Relaxed point defects in CaLiN (Pnma)

Each is one defect in a periodic cell, named by the atoms that it adds and removes. Nearby atoms may have rearranged, and its site needn't be the most stable one. Unless it was free, the lattice is the bulk crystal's, which may come from another functional.

One N vacancy (Ca24Li24N23, charge +3), relaxed in r2SCAN:
71
Lattice="-8.4508 0 5.5095 -8.4508 0 -5.5095 0 -10.9324 0" pbc="T T T"
Li -7.963 -4.554 -5.142
N -7.641 -6.396 -4.186
N -7.64 -2.714 -4.188
Ca -9.8 -6.361 -2.914
Ca -9.797 -2.749 -2.914
Ca -9.957 -10.021 -2.772
Ca -7.112 -4.551 -2.607
Li -13.096 -10.022 -2.41
Ca -7.096 -7.938 -2.417
Ca -7.096 -1.171 -2.421
Li -4.588 -10.021 -2.32
Li -13.074 -6.364 -2.336
Li -4.548 -6.358 -2.313
Li -4.551 -2.752 -2.314
Li -13.074 -2.747 -2.334
N -13.448 -8.22 -1.427
N -9.21 -8.225 -1.36
N -4.99 -8.193 -1.439
N -13.461 -4.555 -1.421
N -5.016 -4.556 -1.437
N -13.447 -0.89 -1.428
N -9.21 -0.884 -1.358
N -4.991 -0.914 -1.439
N -9.214 -4.555 -1.343
Li -8.758 -10.02 -0.45
Li -8.868 -6.353 -0.392
Li -8.866 -2.756 -0.394
Ca -11.327 -8.168 -0.14
Ca -2.931 -8.191 -0.12
Ca -11.33 -4.554 -0.141
Ca -2.939 -4.555 -0.132
Ca -11.327 -0.941 -0.14
Ca -2.932 -0.919 -0.122
Ca -13.853 -10.021 0.051
Ca -5.562 -10.019 0.128
Li -16.472 -7.948 0.247
Ca -13.947 -6.365 0.152
Ca -5.542 -6.353 0.183
Ca -5.543 -2.756 0.177
Ca -13.946 -2.744 0.151
Li -16.474 -1.163 0.244
Li -8.076 -8.195 0.438
Li -8.04 -4.555 0.402
Li -8.076 -0.915 0.438
N -7.689 -10.021 1.313
N -7.691 -6.39 1.311
N -7.691 -2.719 1.31
N -11.91 -10.021 1.41
N -3.467 -10.022 1.434
N -11.863 -6.383 1.441
N -3.454 -6.378 1.446
N -11.862 -2.725 1.442
N -3.454 -2.731 1.446
Li -12.317 -8.192 2.319
Li -3.858 -8.178 2.343
Li -12.267 -4.554 2.331
Li -12.318 -0.916 2.32
Li -3.857 -0.932 2.344
Li -3.829 -4.554 2.36
Ca -9.789 -10.022 2.504
Ca -9.766 -6.372 2.613
Ca -9.766 -2.743 2.612
Ca -7.109 -8.2 2.877
Ca -7.129 -4.553 2.898
Ca -7.11 -0.909 2.878
N -9.251 -4.555 4.209
N -9.196 -8.214 4.257
N -9.199 -0.894 4.255
Li -9.058 -10.021 4.906
Li -8.959 -6.285 5.115
Li -8.963 -2.823 5.113

One N vacancy (Ca24Li24N23, charge +1), relaxed in r2SCAN:
71
Lattice="-8.4508 0 5.5095 -8.4508 0 -5.5095 0 -10.9324 0" pbc="T T T"
Li -8.074 -8.082 -5.172
Li -8.073 -1.026 -5.172
Li -8.026 -4.553 -5.106
N -7.668 -6.381 -4.192
N -7.668 -2.728 -4.19
Ca -9.785 -6.365 -2.903
Ca -9.785 -2.745 -2.902
Ca -9.875 -10.022 -2.807
Ca -7.123 -4.556 -2.612
Ca -7.112 -8.065 -2.52
Ca -7.112 -1.048 -2.52
Li -13.077 -10.021 -2.393
Li -4.633 -10.02 -2.35
Li -13.069 -6.37 -2.342
Li -4.586 -6.366 -2.33
Li -13.068 -2.74 -2.34
Li -4.586 -2.744 -2.33
N -13.441 -8.207 -1.441
N -5.003 -8.188 -1.435
N -13.458 -4.556 -1.429
N -5.008 -4.555 -1.437
N -13.441 -0.902 -1.44
N -5.003 -0.92 -1.435
N -9.213 -8.207 -1.331
N -9.226 -4.555 -1.323
N -9.214 -0.903 -1.331
Li -8.796 -10.021 -0.417
Li -8.849 -6.366 -0.401
Li -8.849 -2.745 -0.401
Ca -11.336 -8.179 -0.135
Ca -2.912 -8.196 -0.135
Ca -11.35 -4.554 -0.139
Ca -2.915 -4.553 -0.139
Ca -11.337 -0.929 -0.136
Ca -2.912 -0.912 -0.135
Ca -13.889 -10.021 0.074
Ca -5.548 -10.021 0.133
Ca -13.981 -6.377 0.145
Ca -13.982 -2.734 0.143
Ca -5.543 -6.366 0.159
Ca -5.543 -2.744 0.158
Li -8.056 -8.193 0.427
Li -8.046 -4.555 0.409
Li -8.056 -0.917 0.426
N -7.667 -10.022 1.316
N -7.675 -6.381 1.317
N -7.675 -2.729 1.316
N -11.897 -10.021 1.419
N -3.45 -10.021 1.437
N -11.887 -6.376 1.437
N -3.446 -6.375 1.44
N -11.888 -2.732 1.437
N -3.447 -2.733 1.44
Li -12.291 -8.197 2.339
Li -3.841 -8.184 2.343
Li -12.28 -4.555 2.337
Li -3.832 -4.555 2.348
Li -12.291 -0.912 2.34
Li -3.841 -0.925 2.344
Ca -9.774 -10.02 2.57
Ca -9.77 -6.369 2.611
Ca -9.77 -2.738 2.611
Ca -7.121 -8.198 2.891
Ca -7.131 -4.554 2.898
Ca -7.121 -0.911 2.891
N -9.225 -8.204 4.206
N -9.24 -4.554 4.196
N -9.226 -0.903 4.205
Li -8.949 -10.021 5.002
Li -8.893 -6.328 5.094
Li -8.895 -2.78 5.094

One N vacancy (Ca24Li24N23, charge -1), relaxed in r2SCAN:
71
Lattice="-8.4508 0 5.5095 -8.4508 0 -5.5095 0 -10.9324 0" pbc="T T T"
Li -8.168 -8.155 -5.104
Li -8.042 -4.551 -5.092
Li -8.149 -0.947 -5.109
N -7.671 -6.359 -4.191
N -7.685 -2.748 -4.185
Ca -9.781 -6.406 -2.908
Ca -9.782 -2.706 -2.901
Ca -10.041 -10.016 -2.784
Ca -7.15 -8.121 -2.576
Ca -7.134 -4.557 -2.616
Ca -7.137 -0.991 -2.576
Li -13.112 -10.024 -2.409
Li -4.685 -10.018 -2.401
Li -13.044 -6.359 -2.334
Li -4.606 -6.375 -2.34
Li -13.036 -2.752 -2.324
Li -4.593 -2.736 -2.332
N -13.376 -8.183 -1.456
N -5.013 -8.176 -1.446
N -13.447 -4.554 -1.426
N -5.007 -4.555 -1.441
N -13.37 -0.93 -1.45
N -5.015 -0.937 -1.44
N -9.193 -8.189 -1.261
N -9.222 -4.553 -1.307
N -9.194 -0.915 -1.271
Li -8.788 -10.02 -0.418
Li -8.819 -6.364 -0.406
Li -8.821 -2.743 -0.401
Ca -11.302 -8.163 -0.122
Ca -2.872 -8.231 -0.125
Ca -11.357 -4.553 -0.14
Ca -2.905 -4.553 -0.147
Ca -11.299 -0.947 -0.124
Ca -2.881 -0.878 -0.122
Ca -13.821 -10.024 0.055
Ca -5.564 -10.018 0.098
Ca -5.533 -6.383 0.144
Ca -5.533 -2.733 0.146
Ca -13.995 -6.406 0.153
Ca -14.001 -2.701 0.158
Li -8.036 -4.554 0.426
Li -8.036 -0.918 0.45
Li -8.046 -8.188 0.458
N -7.642 -10.024 1.331
N -7.649 -6.367 1.329
N -7.652 -2.741 1.33
N -11.821 -10.023 1.392
N -3.593 -10.03 1.441
N -11.894 -6.367 1.439
N -3.451 -6.361 1.43
N -11.893 -2.742 1.442
N -3.448 -2.748 1.431
Li -3.896 -8.177 2.305
Li -12.302 -4.556 2.332
Li -3.828 -4.555 2.33
Li -12.273 -0.904 2.347
Li -3.902 -0.937 2.308
Li -12.262 -8.206 2.354
Ca -9.742 -10.023 2.57
Ca -9.762 -6.364 2.601
Ca -9.765 -2.74 2.607
Ca -7.108 -8.208 2.933
Ca -7.116 -4.557 2.908
Ca -7.108 -0.902 2.934
N -9.253 -8.165 4.112
N -9.245 -0.94 4.127
N -9.223 -4.554 4.196
Li -8.929 -10.02 5.031
Li -8.862 -6.347 5.081
Li -8.871 -2.758 5.089

One Li vacancy (Ca24Li23N24, charge -1), relaxed in r2SCAN:
71
Lattice="-8.4508 0 5.5095 -8.4508 0 -5.5095 0 -10.9324 0" pbc="T T T"
Li -8.036 -8.203 -5.106
Li -8.06 -4.556 -5.091
Li -8.056 -0.906 -5.097
N -7.666 -10.016 -4.199
N -7.666 -6.377 -4.191
N -7.662 -2.732 -4.2
Ca -9.771 -10.023 -2.88
Ca -9.765 -6.375 -2.875
Ca -9.741 -2.728 -2.9
Li -4.227 -9.114 -2.75
Ca -7.141 -8.196 -2.595
Ca -7.091 -4.566 -2.61
Ca -7.09 -0.895 -2.61
Li -13.091 -10.023 -2.377
Li -4.5 -6.561 -2.443
Li -13.087 -2.735 -2.355
Li -13.076 -6.373 -2.345
Li -4.59 -2.73 -2.343
N -13.479 -4.546 -1.458
N -13.476 -0.916 -1.458
N -13.474 -8.196 -1.429
N -4.974 -4.57 -1.433
N -5.046 -1.042 -1.351
N -9.247 -8.197 -1.308
N -5.098 -8.132 -1.323
N -9.207 -4.547 -1.324
N -9.209 -0.915 -1.329
Li -8.908 -10.017 -0.371
Li -8.886 -6.383 -0.379
Li -8.817 -2.727 -0.417
Ca -11.356 -4.509 -0.16
Ca -2.924 -8.186 -0.118
Ca -2.901 -4.56 -0.133
Ca -11.352 -0.944 -0.135
Ca -2.919 -0.927 -0.14
Ca -5.526 -10.051 0.025
Ca -11.381 -8.169 -0.022
Ca -13.981 -10.034 0.12
Ca -13.981 -6.361 0.14
Ca -5.551 -6.343 0.136
Ca -14.003 -2.73 0.134
Ca -5.548 -2.78 0.161
Li -7.997 -8.204 0.373
Li -8.087 -4.562 0.419
Li -8.018 -0.905 0.38
N -11.805 -10.09 1.322
N -7.658 -10.025 1.309
N -7.695 -6.374 1.331
N -7.697 -2.742 1.326
N -3.432 -10.025 1.429
N -11.856 -6.245 1.355
N -11.931 -2.717 1.434
N -3.427 -6.372 1.46
N -3.425 -2.742 1.459
Li -12.314 -4.557 2.344
Li -3.827 -0.915 2.347
Li -3.813 -8.198 2.378
Li -3.817 -4.553 2.356
Li -12.402 -0.728 2.444
Ca -9.764 -10.024 2.597
Ca -9.812 -6.392 2.613
Ca -9.814 -2.723 2.611
Ca -7.134 -8.201 2.882
Ca -7.162 -4.558 2.901
Ca -7.14 -0.913 2.879
N -9.239 -8.204 4.201
N -9.241 -4.556 4.202
N -9.238 -0.911 4.193
Li -8.868 -10.018 5.107
Li -8.848 -6.382 5.099
Li -8.843 -2.732 5.092

One Ca vacancy (Ca23Li24N24, charge -2), relaxed in r2SCAN:
71
Lattice="-8.4508 0 5.5095 -8.4508 0 -5.5095 0 -10.9324 0" pbc="T T T"
Li -8.053 -4.552 -5.134
N -7.659 -6.369 -4.214
N -7.658 -2.736 -4.213
N -7.795 -10.019 -4.149
Ca -9.787 -10.016 -2.91
Ca -9.795 -6.405 -2.929
Ca -9.794 -2.701 -2.929
Ca -7.143 -8.217 -2.68
Ca -7.143 -0.886 -2.682
Li -4.681 -10.019 -2.55
Ca -7.145 -4.554 -2.649
Li -12.974 -6.454 -2.415
Li -4.638 -6.376 -2.406
Li -12.976 -2.656 -2.416
Li -4.637 -2.73 -2.403
N -5.019 -8.185 -1.498
N -13.397 -4.556 -1.476
N -5.016 -4.554 -1.486
N -5.021 -0.919 -1.499
N -13.485 -8.102 -1.408
N -13.484 -1.01 -1.41
N -9.252 -8.188 -1.319
N -9.228 -4.553 -1.345
N -9.252 -0.915 -1.319
Li -13.781 -10.02 -0.481
Li -8.883 -10.018 -0.405
Li -8.86 -6.383 -0.432
Li -8.86 -2.721 -0.432
Ca -11.341 -4.551 -0.162
Ca -2.884 -4.55 -0.201
Ca -11.416 -8.245 -0.137
Ca -2.887 -8.166 -0.145
Ca -11.418 -0.862 -0.138
Ca -2.885 -0.941 -0.148
Ca -5.497 -10.018 0.044
Ca -13.972 -6.376 0.115
Ca -5.526 -6.38 0.095
Ca -13.973 -2.731 0.114
Ca -5.521 -2.726 0.094
Li -16.342 -8.282 0.316
Li -16.343 -0.823 0.317
Li -8.024 -8.202 0.375
Li -8.029 -4.553 0.377
Li -8.024 -0.904 0.375
N -3.336 -10.019 1.24
N -7.616 -10.019 1.263
N -7.64 -6.372 1.282
N -3.421 -6.322 1.346
N -3.419 -2.786 1.348
N -7.64 -2.734 1.282
N -11.744 -10.02 1.444
N -11.857 -6.361 1.435
N -11.857 -2.743 1.436
Li -12.221 -8.2 2.346
Li -12.245 -4.552 2.33
Li -3.836 -4.554 2.297
Li -12.221 -0.905 2.349
Li -4.036 -8.671 2.507
Li -4.038 -0.435 2.506
Ca -9.705 -10.018 2.604
Ca -9.721 -6.386 2.589
Ca -9.721 -2.72 2.591
Ca -7.068 -8.231 2.884
Ca -7.069 -4.553 2.868
Ca -7.067 -0.874 2.884
N -9.194 -8.188 4.153
N -9.181 -4.552 4.156
N -9.191 -0.917 4.15
Li -8.809 -6.413 5.098
Li -8.809 -2.691 5.099
Li -8.948 -10.017 5.161

One interstitial Li atom (Ca24Li25N24, charge +1), relaxed in r2SCAN:
73
Lattice="-8.4508 0 5.5095 -8.4508 0 -5.5095 0 -10.9324 0" pbc="T T T"
Li -8.049 -8.202 -5.105
Li -8.11 -4.577 -5.127
Li -8.109 -0.896 -5.127
N -7.734 -9.996 -4.235
N -7.734 -6.408 -4.236
N -7.692 -2.736 -4.206
Ca -9.815 -10.036 -2.898
Ca -9.815 -6.369 -2.898
Ca -9.789 -2.736 -2.908
Ca -7.222 -8.2 -2.59
Ca -7.149 -4.563 -2.638
Ca -7.148 -0.91 -2.639
Li -13.13 -10.041 -2.37
Li -13.13 -6.364 -2.369
Li -13.069 -2.736 -2.354
Li -4.64 -2.736 -2.355
Li -4.577 -10.035 -2.314
Li -4.576 -6.369 -2.314
N -4.951 -8.203 -1.529
N -5.025 -0.914 -1.45
N -13.547 -8.202 -1.406
N -5.024 -4.558 -1.45
N -13.472 -4.546 -1.449
N -13.471 -0.925 -1.45
N -9.261 -8.202 -1.316
N -9.257 -4.564 -1.326
N -9.257 -0.907 -1.326
Li -8.845 -10.031 -0.438
Li -8.846 -6.372 -0.437
Li -8.888 -2.735 -0.411
Ca -11.379 -8.201 -0.158
Ca -11.381 -4.561 -0.164
Ca -2.923 -4.556 -0.153
Ca -11.381 -0.912 -0.164
Ca -2.925 -0.918 -0.153
Ca -2.948 -8.201 -0.007
Ca -14.07 -10.085 0.081
Ca -5.564 -10.029 0.117
Ca -5.565 -6.375 0.117
Ca -14.069 -6.319 0.081
Ca -14.026 -2.734 0.125
Ca -5.56 -2.734 0.123
Li -8.11 -8.202 0.411
Li -8.04 -4.545 0.366
Li -8.04 -0.927 0.366
N -7.662 -10.033 1.284
N -7.663 -6.371 1.285
N -7.685 -2.736 1.295
N -11.913 -2.736 1.416
N -3.457 -2.736 1.423
N -3.492 -10.022 1.461
N -11.948 -9.94 1.471
N -11.947 -6.463 1.471
N -3.493 -6.381 1.461
Li -13.029 -8.201 1.93
Li -12.331 -4.56 2.327
Li -3.849 -4.552 2.336
Li -12.331 -0.911 2.327
Li -3.849 -0.919 2.335
Li -3.894 -8.202 2.409
Ca -9.74 -10.168 2.515
Ca -9.742 -6.238 2.516
Ca -9.787 -2.734 2.6
Li -11.365 -8.203 2.911
Ca -7.204 -8.203 2.866
Ca -7.126 -4.527 2.868
Ca -7.128 -0.942 2.869
N -9.482 -8.202 4.007
N -9.243 -4.548 4.166
N -9.245 -0.924 4.168
Li -8.952 -10.002 5.041
Li -8.952 -6.402 5.043
Li -8.85 -2.736 5.084

One interstitial Ca atom (Ca25Li24N24, charge +2), loosely relaxed in r2SCAN:
73
Lattice="-8.4508 0 5.5095 -8.4508 0 -5.5095 0 -10.9324 0" pbc="T T T"
Li -7.973 -8.202 -5.077
Li -8.099 -4.574 -5.1
Li -8.098 -0.898 -5.099
N -7.63 -9.959 -4.193
N -7.63 -6.444 -4.193
N -7.645 -2.736 -4.208
Ca -9.793 -10.057 -2.908
Ca -9.794 -6.346 -2.905
Ca -9.748 -2.734 -2.921
Ca -7.093 -4.562 -2.628
Ca -7.093 -0.911 -2.629
Li -13.089 -10.056 -2.401
Ca -7.341 -8.2 -2.442
Li -13.09 -6.349 -2.4
Li -13.038 -2.736 -2.403
Li -4.593 -2.736 -2.343
Li -4.493 -10.095 -2.239
Li -4.494 -6.31 -2.239
N -4.947 -8.203 -1.499
N -13.444 -4.512 -1.515
N -13.442 -0.96 -1.516
N -4.974 -4.553 -1.438
N -4.975 -0.919 -1.438
N -13.552 -8.202 -1.321
N -9.301 -8.202 -1.297
N -9.224 -4.569 -1.346
N -9.224 -0.901 -1.346
Li -8.85 -10.04 -0.427
Li -8.85 -6.363 -0.427
Li -8.858 -2.735 -0.428
Ca -11.344 -8.2 -0.209
Ca -11.345 -4.547 -0.192
Ca -2.883 -4.542 -0.155
Ca -11.345 -0.926 -0.193
Ca -2.883 -0.928 -0.157
Ca -14.106 -10.244 -0.056
Ca -14.105 -6.162 -0.054
Ca -2.924 -8.203 0.001
Ca -5.547 -10.035 0.14
Ca -5.547 -6.368 0.141
Ca -14.002 -2.734 0.088
Ca -5.529 -2.736 0.124
Li -8.031 -4.543 0.347
Li -8.03 -0.928 0.347
Li -8.132 -8.202 0.447
N -7.661 -10.028 1.278
N -7.661 -6.377 1.278
N -7.682 -2.735 1.273
N -11.951 -9.981 1.439
N -11.951 -6.423 1.44
N -11.898 -2.735 1.388
N -3.409 -2.736 1.402
N -3.465 -10.017 1.467
N -3.464 -6.387 1.467
Ca -13.501 -8.203 1.658
Li -12.331 -4.543 2.283
Li -3.812 -4.539 2.313
Li -12.331 -0.928 2.282
Li -3.812 -0.933 2.312
Li -3.861 -8.201 2.418
Ca -9.736 -10.168 2.514
Ca -9.735 -6.237 2.514
Ca -9.78 -2.737 2.602
Ca -7.115 -4.508 2.829
Ca -7.114 -0.964 2.83
Li -11.411 -8.201 2.885
Ca -7.195 -8.202 2.868
N -9.478 -8.203 3.996
N -9.191 -4.562 4.18
N -9.191 -0.909 4.179
Li -8.923 -9.982 5.037
Li -8.922 -6.421 5.038
Li -8.794 -2.735 5.072

Li in place of one Ca atom (Ca23Li25N24, charge -1), relaxed in r2SCAN:
72
Lattice="-8.4508 0 5.5095 -8.4508 0 -5.5095 0 -10.9324 0" pbc="T T T"
Li -7.944 -8.24 -5.135
Li -8.05 -4.557 -5.112
Li -7.943 -0.874 -5.136
N -7.639 -10.024 -4.177
N -7.664 -6.378 -4.195
N -7.664 -2.735 -4.195
Ca -9.752 -10.025 -2.916
Ca -9.777 -6.397 -2.896
Ca -9.778 -2.716 -2.895
Ca -7.124 -8.212 -2.632
Ca -7.14 -4.557 -2.626
Ca -7.121 -0.901 -2.632
Li -4.667 -10.024 -2.403
Li -13.049 -6.381 -2.359
Li -4.63 -6.381 -2.352
Li -13.048 -2.737 -2.361
Li -4.629 -2.734 -2.352
Li -13.166 -10.026 -2.099
N -13.449 -8.141 -1.475
N -13.443 -4.559 -1.453
N -13.448 -0.979 -1.481
N -5.015 -8.196 -1.433
N -5.016 -4.558 -1.441
N -5.015 -0.918 -1.432
N -9.252 -8.209 -1.313
N -9.241 -4.557 -1.325
N -9.25 -0.906 -1.313
Li -8.871 -10.024 -0.404
Li -8.878 -6.392 -0.404
Li -8.878 -2.723 -0.403
Ca -2.893 -8.208 -0.152
Ca -2.902 -4.56 -0.156
Ca -2.89 -0.91 -0.153
Ca -11.435 -8.264 -0.138
Ca -11.363 -4.557 -0.143
Ca -11.439 -0.848 -0.141
Ca -5.53 -10.021 0.148
Ca -13.992 -6.406 0.126
Ca -5.547 -6.385 0.138
Ca -13.991 -2.71 0.124
Ca -5.546 -2.731 0.139
Li -14.055 -10.02 0.299
Li -8.055 -8.207 0.406
Li -8.057 -4.558 0.396
Li -8.055 -0.909 0.406
N -7.661 -10.025 1.313
N -7.674 -6.378 1.311
N -7.674 -2.737 1.311
N -3.413 -10.025 1.408
N -11.901 -6.378 1.443
N -3.433 -6.378 1.41
N -11.902 -2.735 1.441
N -3.432 -2.74 1.408
N -11.871 -10.023 1.468
Li -3.851 -8.254 2.342
Li -12.294 -8.212 2.345
Li -12.285 -4.557 2.34
Li -3.818 -4.559 2.329
Li -12.294 -0.903 2.346
Li -3.849 -0.864 2.341
Ca -9.769 -10.022 2.613
Ca -9.765 -6.391 2.611
Ca -9.768 -2.724 2.609
Ca -7.114 -8.215 2.908
Ca -7.123 -4.558 2.889
Ca -7.112 -0.903 2.907
N -9.216 -8.201 4.189
N -9.224 -4.557 4.187
N -9.213 -0.913 4.188
Li -8.817 -10.023 5.11
Li -8.844 -6.402 5.117
Li -8.844 -2.711 5.117

Ca in place of one Li atom (Ca25Li23N24, charge +1), loosely relaxed in r2SCAN:
72
Lattice="-8.4508 0 5.5095 -8.4508 0 -5.5095 0 -10.9324 0" pbc="T T T"
Li -7.983 -8.203 -5.078
Li -8.051 -4.556 -5.113
Li -7.983 -0.91 -5.079
N -7.678 -6.362 -4.188
N -7.678 -2.75 -4.187
N -7.458 -10.022 -4.063
Ca -9.726 -10.022 -2.887
Ca -9.81 -6.338 -2.896
Ca -9.812 -2.775 -2.897
Ca -5.171 -10.023 -2.727
Ca -7.143 -4.558 -2.613
Ca -7.237 -8.007 -2.538
Ca -7.237 -1.103 -2.538
Li -13.007 -10.022 -2.425
Li -13.08 -6.368 -2.354
Li -13.08 -2.744 -2.354
Li -4.644 -6.357 -2.349
Li -4.644 -2.754 -2.349
N -13.452 -8.192 -1.488
N -13.452 -0.919 -1.488
N -5.021 -8.132 -1.412
N -13.46 -4.556 -1.426
N -5.023 -4.556 -1.447
N -5.022 -0.98 -1.411
N -9.261 -8.183 -1.319
N -9.244 -4.556 -1.314
N -9.261 -0.928 -1.32
Li -8.866 -10.022 -0.394
Li -8.893 -6.363 -0.38
Li -8.893 -2.749 -0.38
Ca -11.357 -8.189 -0.163
Ca -2.907 -4.555 -0.152
Ca -11.358 -0.923 -0.165
Ca -14.01 -10.022 -0.097
Ca -2.899 -8.192 -0.133
Ca -11.358 -4.557 -0.131
Ca -2.899 -0.921 -0.132
Ca -5.518 -10.023 0.235
Ca -13.987 -6.379 0.151
Ca -5.54 -6.348 0.156
Ca -5.539 -2.764 0.159
Ca -13.987 -2.731 0.15
Li -8.061 -8.193 0.406
Li -8.04 -4.556 0.398
Li -8.06 -0.919 0.406
N -7.653 -10.023 1.31
N -7.67 -6.375 1.313
N -7.671 -2.737 1.314
N -11.819 -10.023 1.36
N -3.393 -10.022 1.432
N -11.862 -6.373 1.449
N -3.446 -6.364 1.434
N -11.862 -2.738 1.449
N -3.445 -2.748 1.436
Li -3.794 -8.172 2.347
Li -3.834 -4.556 2.345
Li -3.794 -0.939 2.347
Li -12.086 -8.106 2.394
Li -12.254 -4.555 2.36
Li -12.083 -1.004 2.393
Ca -9.728 -10.02 2.612
Ca -9.734 -6.35 2.624
Ca -9.735 -2.765 2.625
Ca -7.129 -8.181 2.874
Ca -7.129 -4.556 2.902
Ca -7.128 -0.93 2.874
N -9.208 -8.217 4.22
N -9.226 -4.556 4.203
N -9.208 -0.896 4.219
Li -8.856 -10.022 5.116
Li -8.846 -6.389 5.126
Li -8.846 -2.723 5.126
